Relaxed structures from a DFT study of these cases:
- an O vacancy with added H near the interface of amorphous HfO2 on amorphous InGaZn4O7
- an O vacancy near the interface of amorphous HfO2 on amorphous InGaZn4O7

They can include metastable forms and reference structures, such as a clean host or a free molecule. Learned potentials proposed many of the starting structures, and made any amorphous part.

A periodic cell (Ga11HHf40In11O156Zn44, charge +1), relaxed in r2SCAN:
263
Lattice="11 0 0 0 11 0 0 0 26.5684" pbc="T T T"
O 4.39 8.624 0.137
O 10.945 7.118 0.539
O 2.961 6.478 0.65
In 1.466 2.511 0.86
O 6.775 8.977 0.912
O 9.718 9.497 0.862
Zn 7.341 7.117 1.113
Zn 0.157 10.786 1.057
O 6.179 5.556 1.308
Zn 5.898 1.805 1.435
O 1.284 4.48 1.483
Zn 2.867 8.371 1.451
O 1.871 9.972 1.463
O 5.169 10.989 1.518
In 7.993 10.52 1.58
O 10.855 1.571 2.029
Zn 4.428 6.016 1.967
Zn 3.327 0.063 2.163
Zn 10.17 7.926 2.175
O 7.797 1.45 2.303
O 2.624 1.861 2.487
Zn 5.542 9.151 2.506
O 5.391 3.259 2.575
O 8.901 4.131 2.679
Zn 6.925 4.375 2.694
Ga 9.297 2.366 2.776
O 8.427 7.261 2.782
O 4.244 7.807 2.87
Zn 1.47 5.183 3.228
O 3.451 5.429 3.612
O 7.052 9.964 3.578
Zn 0.983 1.847 3.726
In 3.735 3.222 3.743
O 0.114 6.52 3.65
O 10.259 9.184 3.908
O 3.998 10.581 4.013
In 9.049 5.714 4.124
Zn 5.796 0.245 4.384
O 1.719 3.533 4.448
Zn 8.209 8.684 4.436
O 9.958 1.885 4.516
O 7.093 4.891 4.621
Ga 3.629 7.06 4.594
O 2.195 8.361 4.575
Zn 10.139 10.948 4.719
Ga 0.405 7.968 4.768
O 5.034 2.069 5.034
O 1.278 0.307 5.097
Ga 2.744 10.038 5.173
Zn 6.371 3.373 5.473
O 8.28 7.207 5.673
O 5.053 7.394 5.713
Zn 1.051 4.693 5.925
O 10.053 4.97 5.871
Zn 9.565 3.075 6.105
Zn 6.533 6.156 6.091
O 8.906 10.416 6.119
O 2.377 6.099 6.272
O 6.015 10.857 6.389
Ga 1.193 1.356 6.649
O 0.096 7.95 6.577
O 7.771 2.435 6.74
Zn 5.373 8.997 6.739
Zn 4.678 1.314 6.77
Ga 7.693 0.519 6.944
O 0.458 2.995 6.933
O 5.364 4.519 6.879
O 3.295 9.504 6.893
In 9.476 6.582 7.329
O 2.861 1.145 7.418
Zn 10.195 9.573 7.369
Zn 3.715 5.303 7.463
Zn 1.994 7.669 7.546
O 0.146 0.278 7.725
O 7.643 5.537 7.984
In 6.598 3.663 8.413
O 6.358 8.358 8.351
O 5.242 2.032 8.507
Ga 2.662 10.466 8.476
Zn 0.647 3.897 8.72
O 10.716 5.601 8.746
O 7.715 0.284 8.76
O 3.51 6.906 8.838
O 9.415 8.398 8.763
O 2.613 4.151 8.875
O 1.493 9.068 8.877
Zn 3.326 2.365 9.206
Zn 4.634 8.376 9.434
Ga 0.247 0.932 9.452
Zn 5.752 0.553 9.617
In 6.735 6.477 9.605
O 4.202 10.266 9.606
O 10.668 2.603 9.803
In 7.716 9.357 9.8
O 2.048 0.78 9.853
O 5.354 4.907 10.037
In 10.959 8.94 10.32
Zn 8.263 1.362 10.438
O 7.367 3.127 10.412
In 3.299 5.521 10.425
O 10.129 10.88 10.408
Ga 10.279 5.928 10.474
O 8.427 6.138 10.886
O 6.034 8.014 10.857
O 4.074 2.111 11.052
O 6.895 10.993 11.1
O 0.509 7.122 11.16
Zn 5.573 3.369 11.362
O 8.931 8.88 11.505
In 3.335 10.998 11.535
Zn 8.402 4.28 11.633
O 10.399 4.55 11.718
Zn 10.742 2.627 11.759
O 2.268 4.621 12.039
O 1.613 9.782 11.969
O 3.725 6.875 12.128
Zn 2.066 7.936 12.231
O 9.068 1.592 12.309
Zn 9.426 10.627 12.257
Zn 2.715 2.705 12.364
Zn 8.325 7.393 12.554
Ga 5.179 7.961 12.568
O 4.708 9.756 12.64
O 1.007 1.838 12.948
Zn 6.397 10.793 12.95
Zn 0.534 5.446 13.059
O 5.131 4.037 13.172
O 6.563 7.044 13.418
O 3.655 0.97 13.482
O 8.174 4.113 13.561
Zn 3.474 5.19 13.557
Zn 1.057 10.85 13.682
O 6.519 1.638 13.789
Ga 8.262 2.281 13.879
O 9.581 6.653 13.881
O 1.473 7.031 13.86
O 10.229 9.938 13.876
Zn 6.487 5.108 13.955
O 7.158 9.59 14.291
O 2.918 3.3 14.369
Zn 10.781 8.094 14.36
O 10.921 4.263 14.637
Zn 4.089 10.283 14.603
Hf 4.772 2.264 14.653
O 4.508 8.155 14.739
Hf 1.12 2.681 14.948
O 2.21 9.659 14.893
O 9.33 1.528 15.185
Hf 9.272 5.249 15.347
H 3.255 5.724 15.273
Hf 8.757 10.315 15.363
O 1.031 0.82 15.545
Hf 2.606 7.752 15.481
Hf 6.512 7.847 15.526
O 7.253 5.896 15.617
O 4.76 0.701 16.006
O 5.036 3.783 16.047
O 8.476 8.341 16.109
O 8.171 3.742 16.212
O 0.667 7.907 16.182
O 7.529 0.453 16.518
O 10.269 9.983 16.606
O 1.809 3.31 16.776
Hf 1.315 10.299 16.887
O 5.3 6.556 16.975
O 5.864 9.094 17.011
O 9.808 6.026 17.123
Hf 8.708 2.053 17.229
Hf 3.39 4.558 17.199
O 2.905 8.835 17.225
Hf 6.593 4.71 17.364
Hf 10.101 8.033 17.478
Hf 5.843 0.082 17.656
O 10.226 3.515 18.047
O 1.943 0.731 18.073
O 2.89 6.248 18.13
Hf 4.468 7.935 18.202
O 10.166 1.029 18.27
O 7.221 2.879 18.324
Hf 0.883 2.321 18.509
O 4.871 4.278 18.527
O 7.66 5.799 18.708
O 0.316 9.421 18.657
O 8.737 8.679 18.903
O 7.513 0.331 18.976
O 4.757 9.886 18.974
O 2.342 3.829 19.146
O 5.074 1.499 19.201
Hf 9.538 5.106 19.172
O 0.281 6.878 19.301
Hf 9.368 10.609 19.566
O 5.643 7.418 19.819
Hf 4.18 3.22 20.129
Hf 1.814 5.684 20.062
Hf 7.208 1.997 20.323
Hf 7.659 7.719 20.308
O 8.648 3.643 20.369
Hf 1.075 8.778 20.368
O 0.645 2.017 20.509
O 2.792 7.566 20.493
O 2.393 10.318 20.546
Hf 4.351 10.975 20.554
O 10.96 4.682 20.695
O 8.991 1.132 20.836
O 8.975 6.41 20.911
O 5.893 3.426 21.105
O 10.883 10.358 21.054
O 3.327 1.671 21.203
O 3.545 5 21.161
O 8.352 9.526 21.27
O 6.162 0.522 21.417
Hf 10.017 2.749 21.565
Hf 4.685 7.394 21.659
Hf 1.575 0.708 21.847
O 4.692 9.454 21.892
O 10.945 8.009 22.053
O 6.696 8.005 22.16
O 1.399 5.982 22.271
Hf 10.207 5.916 22.462
O 5.723 5.891 22.619
O 7.844 2.546 22.65
Hf 6.567 10.062 22.738
Hf 9.87 9.879 22.843
O 10.836 1.177 22.933
O 1.737 3.302 22.977
Hf 6.544 4.086 22.974
O 1.659 9.735 23.002
Hf 2.963 4.724 23.135
O 10.294 3.969 23.18
O 3.541 7.28 23.335
O 8.26 5.507 23.42
Hf 1.512 7.728 23.476
O 8.273 10.905 23.547
O 4.617 3.501 23.624
O 2.339 1.019 23.79
O 8.815 8.288 23.779
Hf 7.095 7.09 24.098
O 5.722 0.595 24.216
Hf 0.549 2.482 24.489
O 10.93 6.727 24.455
O 6.026 8.892 24.506
Hf 7.753 1.521 24.657
O 10.786 9.666 24.716
Hf 4.056 1.908 24.853
Zn 9.143 4.155 24.89
O 2.434 5.703 24.851
O 7.188 3.595 24.963
Hf 1.843 10.445 25.014
O 9.545 2.109 25.086
O 5.583 6.114 25.237
O 2.146 8.424 25.286
Hf 3.903 7.177 25.468
O 2.4 2.92 25.609
Hf 9.837 8.107 25.642
O 10.983 4.117 25.729
O 3.664 0.043 25.758
O 8.175 7.008 25.904
O 0.806 0.888 26.05
Hf 5.554 10.194 26.071
O 7.291 0.389 26.305
Zn 5.913 4.411 26.266
O 5.131 2.604 26.365
Hf 1.093 5.642 26.418

A periodic cell (Ga11HHf40In11O156Zn44, charge +3), relaxed in r2SCAN:
263
Lattice="11 0 0 0 11 0 0 0 26.5684" pbc="T T T"
O 4.372 8.57 0.119
O 2.908 6.471 0.648
O 10.898 7.128 0.589
In 1.558 2.535 0.786
O 9.703 9.524 0.901
O 6.735 8.976 0.955
Zn 0.151 10.815 1.071
Zn 7.318 7.127 1.162
O 6.16 5.56 1.294
Zn 5.886 1.792 1.44
O 1.317 4.465 1.455
Zn 2.841 8.367 1.459
O 1.851 9.971 1.46
O 5.164 10.978 1.54
In 7.968 10.523 1.603
O 10.903 1.609 1.969
Zn 4.418 6.029 1.956
Zn 3.315 0.048 2.163
Zn 10.167 7.972 2.22
O 7.819 1.47 2.266
O 2.665 1.873 2.426
O 5.443 3.254 2.58
O 8.943 4.154 2.616
Zn 5.523 9.163 2.587
Ga 9.332 2.384 2.71
Zn 6.968 4.38 2.659
O 8.425 7.271 2.798
O 4.22 7.808 2.855
Zn 1.491 5.176 3.207
O 3.47 5.416 3.582
O 0.141 6.519 3.647
O 7.065 9.977 3.6
Zn 1.004 1.852 3.677
In 3.765 3.221 3.716
O 10.268 9.183 3.933
O 4.024 10.574 4.009
In 9.094 5.707 4.103
Zn 5.813 0.268 4.395
O 1.75 3.519 4.413
Zn 8.22 8.684 4.449
O 9.981 1.894 4.455
O 2.201 8.382 4.548
O 7.151 4.887 4.579
Ga 3.609 7.049 4.585
Zn 10.152 10.968 4.695
Ga 0.428 7.964 4.774
O 5.054 2.075 5.027
O 1.308 0.322 5.073
Ga 2.758 10.042 5.165
Zn 6.416 3.369 5.424
O 8.323 7.204 5.677
O 5.069 7.398 5.667
Zn 1.082 4.674 5.88
O 10.096 4.964 5.861
Zn 6.577 6.177 6.013
Zn 9.596 3.061 6.057
O 8.941 10.457 6.123
O 2.404 6.116 6.157
O 6.035 10.849 6.396
Ga 1.24 1.337 6.637
O 0.144 7.96 6.592
O 7.808 2.437 6.714
Zn 5.388 8.983 6.719
Zn 4.71 1.315 6.763
O 5.473 4.558 6.821
O 0.472 2.963 6.893
O 3.282 9.489 6.894
Ga 7.705 0.529 6.953
Zn 3.792 5.32 7.255
In 9.537 6.567 7.321
Zn 10.196 9.579 7.343
O 2.902 1.128 7.435
Zn 2.041 7.704 7.505
O 0.262 0.217 7.749
O 7.757 5.518 8.004
O 6.396 8.351 8.32
In 6.689 3.677 8.364
O 5.316 2.065 8.464
Ga 2.68 10.453 8.493
Zn 0.71 3.896 8.647
O 2.69 4.112 8.653
O 10.854 5.643 8.743
O 3.599 6.925 8.654
O 7.753 0.305 8.773
O 9.424 8.416 8.752
O 1.577 9.022 8.973
Zn 3.383 2.359 9.155
Ga 0.305 0.945 9.448
Zn 4.673 8.369 9.417
In 6.816 6.521 9.561
O 4.244 10.26 9.621
Zn 5.752 0.632 9.667
O 10.741 2.629 9.774
In 7.715 9.396 9.792
O 2.096 0.783 9.894
O 5.45 4.934 9.986
In 3.375 5.499 10.143
In 10.933 8.94 10.275
Zn 8.307 1.368 10.446
O 7.421 3.131 10.404
O 10.198 10.924 10.445
Ga 10.38 5.911 10.466
O 8.514 6.136 10.84
O 6.123 8.096 10.839
O 4.199 2.039 10.98
O 6.921 0.037 11.124
Zn 5.596 3.389 11.275
O 0.47 7.176 11.259
O 8.984 8.939 11.49
In 3.397 10.986 11.525
Zn 8.466 4.281 11.587
Zn 10.796 2.64 11.716
O 2.472 4.497 11.721
O 10.473 4.558 11.733
O 3.804 7.034 11.793
O 1.724 9.761 12.091
Zn 2.065 7.865 12.22
O 9.121 1.623 12.348
Zn 2.721 2.682 12.286
Zn 9.473 10.662 12.278
Zn 8.437 7.389 12.44
Ga 5.227 8.027 12.546
O 4.758 9.844 12.802
O 1.026 1.918 12.981
Zn 3.557 5.452 13.037
Zn 6.511 10.834 12.976
O 5.084 4.135 13.139
Zn 0.377 5.505 13.187
O 6.71 7.13 13.321
O 3.644 1.207 13.446
O 8.184 4.154 13.523
O 6.607 1.714 13.822
Zn 6.521 5.203 13.818
O 1.969 6.53 13.779
O 9.688 6.599 13.802
Zn 1.156 10.601 13.756
Ga 8.358 2.345 13.915
O 10.201 9.993 13.949
O 7.257 9.676 14.338
Hf 4.865 2.407 14.539
O 2.74 3.459 14.619
O 4.582 7.721 14.588
Zn 10.41 8.155 14.576
Zn 4.049 10.52 14.612
O 10.859 4.245 14.691
H 2.485 4.391 14.729
Hf 0.712 2.413 14.958
O 2.459 9.547 15.012
O 9.593 1.713 15.212
Hf 9.223 5.229 15.354
Hf 6.575 7.873 15.414
O 1.073 0.551 15.481
O 7.225 5.903 15.524
Hf 2.701 7.509 15.472
Hf 8.83 10.349 15.483
O 4.748 0.884 15.945
O 0.674 7.89 16.022
O 8.633 8.296 15.987
O 5.038 3.75 16.071
O 8.1 3.757 16.214
O 7.59 0.645 16.438
O 2.768 5.771 16.465
O 1.534 2.931 16.778
O 5.944 9.35 16.814
O 10.314 9.926 16.774
Hf 1.407 10.103 16.903
O 5.588 6.781 17.034
Hf 3.221 4.064 17.08
O 9.727 5.979 17.119
O 2.987 8.533 17.31
Hf 8.662 2.181 17.365
Hf 6.494 4.845 17.374
Hf 5.862 0.344 17.587
Hf 10.224 7.903 17.568
O 1.89 0.566 18.12
Hf 4.779 8.248 18.083
O 10.152 3.487 18.162
O 10.097 0.98 18.31
O 7.134 2.999 18.368
O 4.697 4.473 18.487
Hf 0.774 2.155 18.565
O 0.618 9.063 18.642
O 7.622 5.845 18.771
O 7.484 0.475 18.922
O 8.799 8.63 18.908
O 4.841 10.114 18.885
O 2.211 3.894 19.096
O 5.024 1.64 19.16
Hf 9.481 5.105 19.237
O 0.168 6.528 19.215
Hf 9.228 10.616 19.632
O 5.583 7.529 19.82
Hf 4.13 3.339 20.124
Hf 7.622 7.689 20.316
Hf 7.14 2.079 20.376
O 8.575 3.631 20.444
Hf 1.554 5.494 20.395
Hf 4.327 0.085 20.539
Hf 1.144 8.825 20.505
O 0.515 1.996 20.558
O 2.625 7.359 20.641
O 2.402 10.354 20.659
O 8.893 1.13 20.896
O 10.785 4.622 20.901
O 8.891 6.391 21.002
O 10.791 10.315 21.007
O 3.259 1.753 21.116
O 5.829 3.501 21.122
O 8.222 9.54 21.229
O 6.096 0.584 21.422
O 3.318 4.778 21.362
Hf 9.912 2.74 21.674
Hf 4.62 7.393 21.682
O 4.69 9.474 21.798
Hf 1.532 0.801 21.909
O 10.959 7.862 22.031
O 6.658 7.981 22.183
O 1.28 5.766 22.484
O 5.641 5.881 22.562
O 7.742 2.548 22.686
Hf 10.016 5.936 22.652
Hf 6.539 10.04 22.686
O 1.458 2.975 22.85
Hf 9.912 9.841 22.896
O 10.751 1.047 23.026
Hf 6.433 4.099 23.038
O 1.41 9.652 22.994
O 10.135 3.935 23.329
Hf 2.711 4.372 23.319
O 3.536 7.432 23.381
O 8.132 5.474 23.51
Hf 1.494 7.608 23.507
O 8.248 10.839 23.547
O 4.532 3.426 23.628
O 2.524 0.815 23.712
O 8.884 8.165 23.722
Hf 7.042 7.118 24.131
O 5.684 0.6 24.216
O 6.053 8.933 24.496
Hf 0.337 2.438 24.57
O 10.89 6.704 24.557
Hf 7.677 1.453 24.653
O 2.372 5.714 24.836
O 10.693 9.721 24.816
Hf 4.07 1.789 24.859
O 7.097 3.531 25.023
Hf 1.809 10.395 24.997
Zn 9.015 4.109 25.054
O 9.437 2.05 25.221
O 5.544 6.068 25.199
O 2.323 2.996 25.337
O 2.066 8.396 25.307
Hf 3.865 7.134 25.468
Hf 9.804 8.125 25.708
O 10.901 4.104 25.804
O 3.621 10.997 25.83
O 8.112 7.081 25.925
O 0.849 0.919 26.024
Hf 5.524 10.146 26.125
O 7.236 0.363 26.311
Zn 5.835 4.373 26.316
O 4.979 2.598 26.422
Hf 1.033 5.666 26.437

A periodic cell (Ga11HHf40In11O156Zn44, net moment 1 μB), relaxed in r2SCAN:
263
Lattice="11 0 0 0 11 0 0 0 26.5684" pbc="T T T"
O 4.389 8.611 0.122
O 10.937 7.105 0.537
O 2.959 6.459 0.647
In 1.466 2.504 0.867
O 6.764 8.968 0.919
O 9.713 9.485 0.859
Zn 7.337 7.11 1.122
Zn 0.141 10.784 1.066
O 6.176 5.549 1.302
Zn 5.891 1.797 1.448
O 1.885 9.974 1.367
O 1.275 4.472 1.479
Zn 2.877 8.363 1.458
O 5.168 10.98 1.509
In 7.989 10.505 1.593
O 10.85 1.564 2.024
Zn 4.428 5.998 1.976
Zn 3.322 0.053 2.151
Zn 10.164 7.912 2.181
O 7.791 1.446 2.291
O 2.621 1.846 2.487
Zn 5.537 9.14 2.531
O 5.373 3.262 2.559
O 8.895 4.127 2.668
Zn 6.917 4.364 2.697
Ga 9.289 2.362 2.778
O 8.418 7.256 2.78
O 4.234 7.793 2.863
Zn 1.459 5.175 3.229
O 3.444 5.415 3.604
O 0.106 6.52 3.636
O 7.048 9.961 3.58
Zn 0.975 1.84 3.73
In 3.731 3.213 3.755
O 10.261 9.181 3.896
O 3.997 10.562 3.995
In 9.041 5.709 4.124
Zn 5.791 0.244 4.389
O 1.707 3.529 4.438
O 9.952 1.879 4.512
O 2.19 8.358 4.549
Zn 8.212 8.697 4.466
O 7.086 4.883 4.615
Ga 3.61 7.034 4.612
Zn 10.143 10.942 4.723
Ga 0.403 7.963 4.762
O 5.035 2.06 5.03
O 1.276 0.297 5.092
Ga 2.744 10.027 5.168
Zn 6.379 3.363 5.485
O 8.283 7.199 5.672
O 5.06 7.389 5.69
Zn 1.056 4.689 5.922
O 10.059 4.965 5.865
Zn 9.57 3.069 6.11
Zn 6.532 6.146 6.095
O 8.898 10.382 6.105
O 2.398 6.1 6.244
O 6.01 10.846 6.388
Ga 1.194 1.348 6.647
O 0.107 7.941 6.574
O 7.777 2.417 6.734
Zn 5.374 8.982 6.731
Zn 4.682 1.314 6.775
Ga 7.696 0.501 6.935
O 0.464 2.992 6.93
O 5.367 4.509 6.881
O 3.289 9.482 6.887
In 9.481 6.572 7.33
O 2.862 1.125 7.413
Zn 10.202 9.562 7.367
Zn 3.714 5.288 7.465
Zn 2.001 7.67 7.54
O 0.126 0.282 7.717
O 7.656 5.522 7.977
O 6.36 8.342 8.34
In 6.612 3.645 8.413
O 5.237 2.022 8.517
Ga 2.669 10.457 8.476
Zn 0.646 3.888 8.718
O 7.718 0.271 8.754
O 10.728 5.599 8.753
O 3.497 6.898 8.831
O 9.423 8.391 8.764
O 2.613 4.142 8.874
O 1.489 9.07 8.877
Zn 3.327 2.357 9.212
Ga 0.247 0.927 9.447
Zn 4.637 8.363 9.414
Zn 5.763 0.53 9.605
In 6.738 6.459 9.597
O 4.205 10.254 9.609
O 10.665 2.597 9.807
In 7.718 9.342 9.794
O 2.05 0.776 9.852
O 5.349 4.901 10.051
In 10.957 8.931 10.318
Zn 8.269 1.356 10.433
O 7.369 3.118 10.428
In 3.295 5.514 10.424
O 10.134 10.878 10.416
Ga 10.283 5.92 10.479
O 6.035 8.008 10.848
O 8.43 6.132 10.894
O 4.064 2.108 11.069
O 6.904 10.987 11.103
O 0.509 7.117 11.177
Zn 5.571 3.361 11.362
O 8.932 8.874 11.512
In 3.343 10.995 11.536
Zn 8.404 4.274 11.638
O 10.399 4.544 11.73
Zn 10.742 2.619 11.759
O 1.623 9.784 11.987
O 2.263 4.622 12.056
O 3.728 6.864 12.152
Zn 2.071 7.933 12.229
O 9.072 1.587 12.32
Zn 9.421 10.621 12.257
Zn 2.707 2.705 12.367
Zn 8.325 7.383 12.55
Ga 5.188 7.957 12.542
O 4.712 9.747 12.654
Zn 6.403 10.788 12.948
O 1.004 1.84 12.964
Zn 0.552 5.44 13.055
O 5.138 4.026 13.189
O 6.557 7.049 13.426
O 3.659 0.961 13.502
O 8.182 4.114 13.578
Zn 3.488 5.187 13.559
Zn 1.06 10.852 13.685
O 6.524 1.629 13.805
Ga 8.263 2.278 13.88
O 9.569 6.659 13.896
O 1.468 7.04 13.87
O 10.227 9.943 13.887
Zn 6.492 5.109 13.955
O 7.149 9.591 14.309
O 2.923 3.298 14.38
Zn 10.779 8.096 14.353
Zn 4.095 10.277 14.611
Hf 4.774 2.259 14.659
O 10.93 4.271 14.653
O 4.502 8.164 14.78
O 2.207 9.669 14.914
Hf 1.123 2.683 14.955
O 9.324 1.532 15.198
Hf 9.273 5.248 15.348
H 3.244 5.721 15.294
Hf 8.753 10.319 15.368
Hf 2.599 7.756 15.485
Hf 6.509 7.849 15.529
O 1.022 0.825 15.561
O 7.25 5.897 15.625
O 4.763 0.702 16.024
O 5.038 3.78 16.061
O 8.472 8.345 16.118
O 8.172 3.749 16.232
O 0.659 7.918 16.19
O 7.53 0.452 16.533
O 10.258 9.99 16.619
O 1.816 3.307 16.788
Hf 1.306 10.295 16.891
O 5.298 6.544 16.991
O 5.869 9.087 17.028
O 9.805 6.026 17.13
Hf 8.71 2.054 17.236
Hf 3.396 4.557 17.205
O 2.893 8.825 17.244
Hf 6.593 4.711 17.371
Hf 10.091 8.034 17.479
Hf 5.843 0.077 17.666
O 1.943 0.721 18.083
O 10.232 3.514 18.052
O 2.891 6.238 18.154
Hf 4.466 7.931 18.207
O 10.163 1.03 18.283
O 7.22 2.873 18.335
Hf 0.886 2.314 18.515
O 4.872 4.272 18.538
O 7.66 5.801 18.722
O 0.304 9.418 18.666
O 8.731 8.673 18.91
O 7.511 0.321 18.991
O 4.751 9.881 18.982
O 5.071 1.492 19.21
O 2.343 3.818 19.159
Hf 9.542 5.104 19.176
O 0.284 6.872 19.311
Hf 9.367 10.603 19.573
O 5.638 7.411 19.824
Hf 4.18 3.211 20.134
Hf 1.816 5.677 20.068
Hf 7.211 1.992 20.333
Hf 7.656 7.705 20.309
O 8.653 3.638 20.373
Hf 1.072 8.77 20.372
O 0.65 2.006 20.515
O 2.788 7.559 20.511
O 2.393 10.308 20.561
Hf 4.35 10.967 20.564
O 10.963 4.672 20.695
O 8.994 1.127 20.842
O 8.979 6.404 20.918
O 5.893 3.421 21.111
O 10.884 10.351 21.062
O 3.33 1.662 21.217
O 3.544 4.991 21.17
O 8.353 9.518 21.275
O 6.162 0.515 21.422
Hf 10.025 2.744 21.566
Hf 4.684 7.384 21.666
Hf 1.576 0.699 21.863
O 4.696 9.445 21.899
O 10.949 8.002 22.055
O 6.698 7.995 22.16
O 1.398 5.967 22.277
Hf 10.206 5.911 22.473
O 5.727 5.883 22.615
O 7.839 2.539 22.65
Hf 6.576 10.052 22.738
O 10.832 1.168 22.936
Hf 9.875 9.871 22.851
O 1.731 3.277 22.972
Hf 6.542 4.078 22.981
O 1.657 9.727 23.021
Hf 2.953 4.703 23.138
O 10.292 3.963 23.179
O 3.545 7.274 23.342
O 8.26 5.498 23.426
Hf 1.516 7.718 23.478
O 8.278 10.9 23.547
O 4.614 3.491 23.625
O 2.329 1.003 23.808
O 8.819 8.277 23.777
Hf 7.095 7.083 24.101
O 5.727 0.589 24.214
Hf 0.547 2.463 24.498
O 10.927 6.72 24.452
O 6.043 8.889 24.504
Hf 7.748 1.508 24.663
O 10.78 9.663 24.728
O 2.428 5.686 24.846
Hf 4.057 1.895 24.855
Zn 9.144 4.143 24.892
O 7.189 3.586 24.967
Hf 1.845 10.428 25.049
O 9.542 2.1 25.086
O 5.583 6.099 25.23
O 2.135 8.398 25.293
Hf 3.899 7.155 25.474
O 2.404 2.912 25.611
Hf 9.834 8.101 25.649
O 10.984 4.108 25.723
O 3.674 0.032 25.754
O 8.169 7.007 25.906
O 0.799 0.887 26.05
Hf 5.561 10.181 26.077
O 7.305 0.364 26.3
Zn 5.915 4.398 26.275
O 5.138 2.586 26.359
Hf 1.09 5.634 26.42
